Relaxed structures from a DFT study of CH3CH2CHC adsorbed on Rh(211)

They can include metastable forms and reference structures, such as a clean host or a free molecule. Learned potentials proposed many of the starting structures, and made any amorphous part.

A slab (C4H6Rh72), relaxed in rev-vdW-DF2 with the first 36 atoms held:
82
Lattice="10.4379 0 0 -2.0876 10.227 0 0 0 25" pbc="T T F"
Rh 9.394 0.852 6
Rh 7.307 2.557 6
Rh 5.219 4.261 6
Rh 3.131 5.966 6
Rh 1.044 7.67 6
Rh -1.044 9.375 6
Rh 3.479 0 6.778
Rh 1.392 1.704 6.778
Rh -0.696 3.409 6.778
Rh 7.654 5.114 6.778
Rh 5.567 6.818 6.778
Rh 3.479 8.523 6.778
Rh 5.915 0.852 7.556
Rh 3.827 2.557 7.556
Rh 1.74 4.261 7.556
Rh -0.348 5.966 7.556
Rh 8.002 7.67 7.556
Rh 5.915 9.375 7.556
Rh 0 0 8.334
Rh 8.35 1.704 8.334
Rh 6.263 3.409 8.334
Rh 4.175 5.114 8.334
Rh 2.088 6.818 8.334
Rh 0 8.523 8.334
Rh 2.436 0.852 9.112
Rh 0.348 2.557 9.112
Rh 8.698 4.261 9.112
Rh 6.611 5.966 9.112
Rh 4.523 7.67 9.112
Rh 2.436 9.375 9.112
Rh 6.959 0 9.89
Rh 4.871 1.704 9.89
Rh 2.783 3.409 9.89
Rh 0.696 5.114 9.89
Rh -1.392 6.818 9.89
Rh 6.959 8.523 9.89
Rh 9.389 0.834 10.643
Rh 7.301 2.542 10.643
Rh 5.193 4.257 10.627
Rh 1.039 7.67 10.642
Rh 3.114 5.957 10.652
Rh -1.054 9.36 10.656
Rh 1.375 1.681 11.401
Rh 9.719 3.385 11.414
Rh 7.642 5.088 11.402
Rh 5.547 6.793 11.394
Rh 3.462 8.502 11.396
Rh 1.372 10.207 11.402
Rh 5.908 0.834 12.18
Rh 3.84 2.555 12.181
Rh 1.738 4.261 12.181
Rh -0.346 5.97 12.171
Rh 8.005 7.667 12.176
Rh 5.918 9.384 12.179
Rh 10.427 0.006 13.029
Rh 6.233 3.432 13.002
Rh 4.174 5.121 13.028
Rh 2.077 6.815 13.034
Rh -0.004 8.525 13.042
Rh 8.347 1.682 13.137
Rh 2.44 0.851 13.706
Rh 0.389 2.538 13.713
Rh 6.592 5.995 13.706
Rh 4.506 7.65 13.687
Rh 2.41 9.36 13.703
Rh 8.666 4.241 13.826
Rh 2.761 3.378 14.418
Rh 0.653 5.061 14.41
Rh 9.006 6.769 14.413
Rh 6.925 8.481 14.413
Rh 4.819 10.092 14.444
Rh 4.915 1.676 14.464
C 7.425 2.811 14.507
C 6.617 2.43 15.641
H 5.913 4.416 16.048
H 6.983 1.517 16.175
C 6.168 3.507 16.622
H 4.092 2.894 16.866
H 7.033 3.769 17.26
C 4.988 3.079 17.491
H 5.203 2.15 18.04
H 4.731 3.861 18.219

A slab (C4H6Rh72), relaxed in rev-vdW-DF2 with the first 36 atoms held:
82
Lattice="10.4379 0 0 -2.0876 10.227 0 0 0 25" pbc="T T F"
Rh 9.394 0.852 6
Rh 7.307 2.557 6
Rh 5.219 4.261 6
Rh 3.131 5.966 6
Rh 1.044 7.67 6
Rh -1.044 9.375 6
Rh 3.479 0 6.778
Rh 1.392 1.704 6.778
Rh -0.696 3.409 6.778
Rh 7.654 5.114 6.778
Rh 5.567 6.818 6.778
Rh 3.479 8.523 6.778
Rh 5.915 0.852 7.556
Rh 3.827 2.557 7.556
Rh 1.74 4.261 7.556
Rh -0.348 5.966 7.556
Rh 8.002 7.67 7.556
Rh 5.915 9.375 7.556
Rh 0 0 8.334
Rh 8.35 1.704 8.334
Rh 6.263 3.409 8.334
Rh 4.175 5.114 8.334
Rh 2.088 6.818 8.334
Rh 0 8.523 8.334
Rh 2.436 0.852 9.112
Rh 0.348 2.557 9.112
Rh 8.698 4.261 9.112
Rh 6.611 5.966 9.112
Rh 4.523 7.67 9.112
Rh 2.436 9.375 9.112
Rh 6.959 0 9.89
Rh 4.871 1.704 9.89
Rh 2.783 3.409 9.89
Rh 0.696 5.114 9.89
Rh -1.392 6.818 9.89
Rh 6.959 8.523 9.89
Rh 9.377 0.843 10.641
Rh 5.219 4.256 10.643
Rh 1.044 7.644 10.628
Rh -1.057 9.366 10.642
Rh 7.294 2.543 10.656
Rh 3.126 5.947 10.652
Rh 1.373 1.677 11.414
Rh 9.722 3.388 11.401
Rh 7.639 5.09 11.402
Rh 5.551 6.797 11.396
Rh 3.459 8.498 11.394
Rh 1.369 10.209 11.404
Rh 5.911 0.854 12.176
Rh 3.831 2.56 12.171
Rh 1.742 4.26 12.18
Rh -0.353 5.977 12.182
Rh 7.986 7.66 12.179
Rh 5.923 9.379 12.18
Rh 8.358 1.695 13.028
Rh 6.266 3.406 13.043
Rh 4.176 5.104 13.034
Rh 2.095 6.817 13.029
Rh 0.03 8.497 13.007
Rh 8.329 10.223 13.125
Rh 0.322 2.595 13.713
Rh 8.694 4.263 13.706
Rh 6.603 5.938 13.703
Rh 4.51 7.651 13.687
Rh 2.469 9.362 13.706
Rh 2.421 0.816 13.831
Rh 4.831 1.655 14.413
Rh 2.74 3.358 14.411
Rh 0.666 5.088 14.418
Rh 6.842 8.447 14.449
Rh 4.837 10.186 14.414
Rh 9.011 6.853 14.471
C -0.828 9.542 14.499
C -1.094 8.682 15.631
H 0.949 8.22 16.115
H 8.37 8.905 16.139
C 0.012 8.445 16.654
H 2.584 0.316 16.965
H -0.239 7.558 17.259
C 0.207 9.665 17.564
H -0.718 9.912 18.105
H 0.998 9.473 18.304

A slab (C4H6Rh72), relaxed in rev-vdW-DF2 with the first 36 atoms held:
82
Lattice="10.4379 0 0 -2.0876 10.227 0 0 0 25" pbc="T T F"
Rh 9.394 0.852 6
Rh 7.307 2.557 6
Rh 5.219 4.261 6
Rh 3.131 5.966 6
Rh 1.044 7.67 6
Rh -1.044 9.375 6
Rh 3.479 0 6.778
Rh 1.392 1.704 6.778
Rh -0.696 3.409 6.778
Rh 7.654 5.114 6.778
Rh 5.567 6.818 6.778
Rh 3.479 8.523 6.778
Rh 5.915 0.852 7.556
Rh 3.827 2.557 7.556
Rh 1.74 4.261 7.556
Rh -0.348 5.966 7.556
Rh 8.002 7.67 7.556
Rh 5.915 9.375 7.556
Rh 0 0 8.334
Rh 8.35 1.704 8.334
Rh 6.263 3.409 8.334
Rh 4.175 5.114 8.334
Rh 2.088 6.818 8.334
Rh 0 8.523 8.334
Rh 2.436 0.852 9.112
Rh 0.348 2.557 9.112
Rh 8.698 4.261 9.112
Rh 6.611 5.966 9.112
Rh 4.523 7.67 9.112
Rh 2.436 9.375 9.112
Rh 6.959 0 9.89
Rh 4.871 1.704 9.89
Rh 2.783 3.409 9.89
Rh 0.696 5.114 9.89
Rh -1.392 6.818 9.89
Rh 6.959 8.523 9.89
Rh 9.387 0.844 10.628
Rh 7.292 2.548 10.639
Rh -1.048 9.357 10.637
Rh 5.204 4.249 10.656
Rh 3.125 5.958 10.652
Rh 1.035 7.653 10.657
Rh 1.367 1.68 11.415
Rh 9.726 3.381 11.414
Rh 7.636 5.091 11.399
Rh 5.547 6.792 11.403
Rh 3.458 8.498 11.404
Rh 1.372 10.204 11.4
Rh 5.901 9.358 12.15
Rh 5.915 0.849 12.181
Rh 3.823 2.559 12.18
Rh 1.722 4.241 12.186
Rh -0.345 5.963 12.183
Rh 7.999 7.671 12.181
Rh 0.001 0.002 13.013
Rh 8.348 1.709 13.012
Rh 6.262 3.402 13.028
Rh 4.169 5.114 13.047
Rh 2.088 6.814 13.047
Rh -0.009 8.523 13.029
Rh 2.456 0.842 13.704
Rh 8.682 4.277 13.701
Rh 6.596 5.955 13.696
Rh 4.522 7.669 13.708
Rh 2.427 9.36 13.697
Rh 0.314 2.511 13.846
Rh 6.995 0.006 14.437
Rh 4.849 1.65 14.415
Rh 2.756 3.36 14.42
Rh 0.654 5.071 14.425
Rh 8.994 6.786 14.416
Rh 6.96 8.561 14.442
C 9.096 0.485 14.584
C 9.826 1.362 15.498
H 0.275 0.886 15.953
H 8.271 2.788 15.96
C 9.068 2.231 16.488
H -0.009 3.926 16.613
H 8.546 1.547 17.188
C -0.482 3.181 17.284
H 0.326 2.64 17.799
H 9.374 3.733 18.036

A slab (C4H6Rh72), relaxed in rev-vdW-DF2 with the first 36 atoms held:
82
Lattice="10.4379 0 0 -2.0876 10.227 0 0 0 25" pbc="T T F"
Rh 9.394 0.852 6
Rh 7.307 2.557 6
Rh 5.219 4.261 6
Rh 3.131 5.966 6
Rh 1.044 7.67 6
Rh -1.044 9.375 6
Rh 3.479 0 6.778
Rh 1.392 1.704 6.778
Rh -0.696 3.409 6.778
Rh 7.654 5.114 6.778
Rh 5.567 6.818 6.778
Rh 3.479 8.523 6.778
Rh 5.915 0.852 7.556
Rh 3.827 2.557 7.556
Rh 1.74 4.261 7.556
Rh -0.348 5.966 7.556
Rh 8.002 7.67 7.556
Rh 5.915 9.375 7.556
Rh 0 0 8.334
Rh 8.35 1.704 8.334
Rh 6.263 3.409 8.334
Rh 4.175 5.114 8.334
Rh 2.088 6.818 8.334
Rh 0 8.523 8.334
Rh 2.436 0.852 9.112
Rh 0.348 2.557 9.112
Rh 8.698 4.261 9.112
Rh 6.611 5.966 9.112
Rh 4.523 7.67 9.112
Rh 2.436 9.375 9.112
Rh 6.959 0 9.89
Rh 4.871 1.704 9.89
Rh 2.783 3.409 9.89
Rh 0.696 5.114 9.89
Rh -1.392 6.818 9.89
Rh 6.959 8.523 9.89
Rh 9.389 0.852 10.642
Rh 5.213 4.243 10.644
Rh 3.126 5.951 10.643
Rh 1.018 7.666 10.627
Rh 7.296 2.542 10.656
Rh -1.061 9.366 10.652
Rh 1.374 1.684 11.396
Rh 9.723 3.388 11.402
Rh 7.637 5.09 11.401
Rh 5.544 6.794 11.414
Rh 3.467 8.497 11.402
Rh 1.372 10.202 11.394
Rh 5.918 0.849 12.176
Rh 3.83 2.566 12.179
Rh 1.733 4.243 12.18
Rh -0.336 5.964 12.181
Rh 8.001 7.67 12.181
Rh 5.917 9.38 12.17
Rh 8.346 1.707 13.042
Rh 6.252 3.415 13.029
Rh 2.058 6.84 13.001
Rh -0.002 8.53 13.027
Rh 8.34 10.224 13.034
Rh 4.171 5.092 13.142
Rh 2.419 0.831 13.687
Rh 0.322 2.542 13.703
Rh 8.704 4.26 13.706
Rh 6.652 5.947 13.713
Rh 2.417 9.404 13.706
Rh 4.491 7.651 13.826
Rh 4.838 1.663 14.413
Rh 2.73 3.273 14.443
Rh 9.025 6.788 14.419
Rh 6.916 8.471 14.411
Rh 4.831 10.178 14.413
Rh 0.739 5.086 14.464
C 3.248 6.225 14.51
C 2.434 5.856 15.645
H 1.75 7.856 16.032
H 2.791 4.947 16.186
C 1.985 6.946 16.614
H -0.101 6.361 16.84
H 2.847 7.2 17.26
C 0.79 6.542 17.472
H 0.988 5.617 18.035
H 0.536 7.334 18.19

A slab (C4H6Rh72), relaxed in rev-vdW-DF2 with the first 36 atoms held:
82
Lattice="10.4379 0 0 -2.0876 10.227 0 0 0 25" pbc="T T F"
Rh 9.394 0.852 6
Rh 7.307 2.557 6
Rh 5.219 4.261 6
Rh 3.131 5.966 6
Rh 1.044 7.67 6
Rh -1.044 9.375 6
Rh 3.479 0 6.778
Rh 1.392 1.704 6.778
Rh -0.696 3.409 6.778
Rh 7.654 5.114 6.778
Rh 5.567 6.818 6.778
Rh 3.479 8.523 6.778
Rh 5.915 0.852 7.556
Rh 3.827 2.557 7.556
Rh 1.74 4.261 7.556
Rh -0.348 5.966 7.556
Rh 8.002 7.67 7.556
Rh 5.915 9.375 7.556
Rh 0 0 8.334
Rh 8.35 1.704 8.334
Rh 6.263 3.409 8.334
Rh 4.175 5.114 8.334
Rh 2.088 6.818 8.334
Rh 0 8.523 8.334
Rh 2.436 0.852 9.112
Rh 0.348 2.557 9.112
Rh 8.698 4.261 9.112
Rh 6.611 5.966 9.112
Rh 4.523 7.67 9.112
Rh 2.436 9.375 9.112
Rh 6.959 0 9.89
Rh 4.871 1.704 9.89
Rh 2.783 3.409 9.89
Rh 0.696 5.114 9.89
Rh -1.392 6.818 9.89
Rh 6.959 8.523 9.89
Rh 5.214 4.244 10.637
Rh 3.124 5.958 10.627
Rh 1.027 7.662 10.637
Rh 9.388 0.845 10.651
Rh 7.298 2.539 10.656
Rh -1.059 9.363 10.656
Rh 1.371 1.678 11.404
Rh 9.72 3.384 11.404
Rh 7.635 5.091 11.401
Rh 5.543 6.797 11.414
Rh 3.46 8.493 11.415
Rh 1.373 10.203 11.4
Rh 5.918 0.849 12.181
Rh 3.824 2.555 12.181
Rh 1.726 4.243 12.15
Rh -0.346 5.962 12.181
Rh 7.999 7.672 12.181
Rh 5.898 9.353 12.185
Rh 10.434 0 13.047
Rh 8.351 1.699 13.048
Rh 6.256 3.407 13.027
Rh 4.181 5.113 13.004
Rh 2.089 6.82 13.014
Rh 0.003 8.515 13.028
Rh 2.422 0.84 13.696
Rh 0.346 2.555 13.707
Rh 8.69 4.245 13.696
Rh 6.628 5.957 13.706
Rh 2.422 9.393 13.705
Rh 4.487 7.627 13.856
Rh 4.823 1.671 14.415
Rh 2.786 3.448 14.441
Rh 0.73 5.123 14.441
Rh 9.025 6.764 14.415
Rh 6.929 8.478 14.42
Rh 4.831 10.188 14.421
C 2.831 5.596 14.57
C 3.557 6.467 15.492
H 5.352 5.318 15.866
H 2.919 7.225 15.979
C 4.583 5.87 16.443
H 3.491 4.047 16.924
H 5.1 6.689 16.968
C 3.934 4.913 17.451
H 3.129 5.408 18.016
H 4.678 4.53 18.165
